Relaxed structures: Fm-3m BaF2(111) on P63mc MgTe(10-10)

2 cells of BaF2(111) on 1 of MgTe(10-10), with [10-1] along [1-210]; the film is strained by +4.6% and −1.4% in the plane and −1.2% along its normal. The learned potential PET-MAD placed the film on the substrate, for up to three pairs of terminations. DFT then relaxed up to 6 Å on each side of the interface, with the rest of the substrate held and the rest of the film rigid, and the same atoms of each slab alone.

The interface (12 Ba, 24 F, 10 Mg and 10 Te atoms), relaxed in r2SCAN+rVV10:
56
Lattice="4.5544 0 0 0 7.4361 0 0 0 51.84" pbc="T T F"
Te 4.552 4.424 6.616
Mg 0.001 6.939 7.475
Mg 2.276 3.749 8.038
Te 2.28 0.881 8.173
Te 2.277 4.636 10.743
Mg 2.276 7.42 10.834
Te 0 0.947 12.088
Mg 0 3.738 12.088
Mg 0 0.02 14.717
Te 0 4.665 14.717
Te 2.277 0.947 16.032
Mg 2.277 3.738 16.032
Mg 2.277 0.02 18.661
Te 2.277 4.665 18.661
Te 0 0.949 19.953
Mg 0 3.739 19.982
Mg 0.003 0.045 22.582
Te 0.005 4.657 22.639
Mg 2.282 3.566 23.777
Te 2.28 0.824 23.938
F 2.284 3.89 25.647
F 0.008 7.344 26.727
Ba 0.008 2.401 26.836
Ba 2.285 6.23 26.95
F 2.285 1.454 27.742
F 0.008 4.805 27.748
F 0.009 2.418 29.496
F 2.286 6.159 29.535
Ba 2.286 1.238 30.377
Ba 0.009 4.931 30.375
F 0.009 0.016 31.243
F 2.286 3.734 31.243
F 2.289 1.199 33.035
F 0.012 4.917 33.035
Ba 2.287 3.706 33.895
Ba 0.01 7.424 33.895
F 0.009 2.495 34.754
F 2.286 6.213 34.754
F 2.289 3.677 36.546
F 0.012 7.395 36.546
Ba 0.01 2.466 37.406
Ba 2.287 6.184 37.406
F 2.286 1.256 38.265
F 0.009 4.974 38.265
F 0.012 2.438 40.058
F 2.289 6.156 40.058
Ba 2.28 1.232 40.93
Ba 0.003 4.95 40.93
F 0.009 0.021 41.812
F 2.287 3.739 41.812
F 2.287 1.215 43.558
F 0.01 4.933 43.558
Ba 0.006 0.001 44.436
Ba 2.283 3.72 44.436
F 0.009 2.494 45.216
F 2.286 6.213 45.216

The strained slab of Fm-3m BaF2(111) alone (12 Ba and 24 F atoms), relaxed in r2SCAN+rVV10:
36
Lattice="4.5544 0 0 0 7.4361 0 0 0 33.6" pbc="T T F"
F 2.292 3.674 7.235
F 0.015 7.389 7.24
Ba 0.011 2.452 8.016
Ba 2.287 6.168 8.016
F 2.293 1.234 8.895
F 0.015 4.952 8.892
F 0.014 2.431 10.638
F 2.291 6.148 10.639
Ba 2.291 1.219 11.52
Ba 0.013 4.937 11.521
F 0.016 0.014 12.392
F 2.294 3.732 12.392
F 2.297 1.196 14.184
F 0.019 4.914 14.184
Ba 2.295 3.703 15.044
Ba 0.018 7.421 15.044
F 0.016 2.493 15.903
F 2.294 6.211 15.903
F 2.297 3.675 17.695
F 0.019 7.393 17.695
Ba 0.018 2.464 18.555
Ba 2.295 6.182 18.555
F 2.294 1.253 19.414
F 0.016 4.971 19.414
F 0.019 2.435 21.207
F 2.297 6.153 21.207
Ba 2.287 1.229 22.079
Ba 0.01 4.947 22.079
F 0.017 0.018 22.961
F 2.294 3.736 22.961
F 2.295 1.213 24.707
F 0.018 4.931 24.707
Ba 2.291 3.717 25.585
Ba 0.013 7.435 25.585
F 0.017 2.492 26.365
F 2.294 6.21 26.365
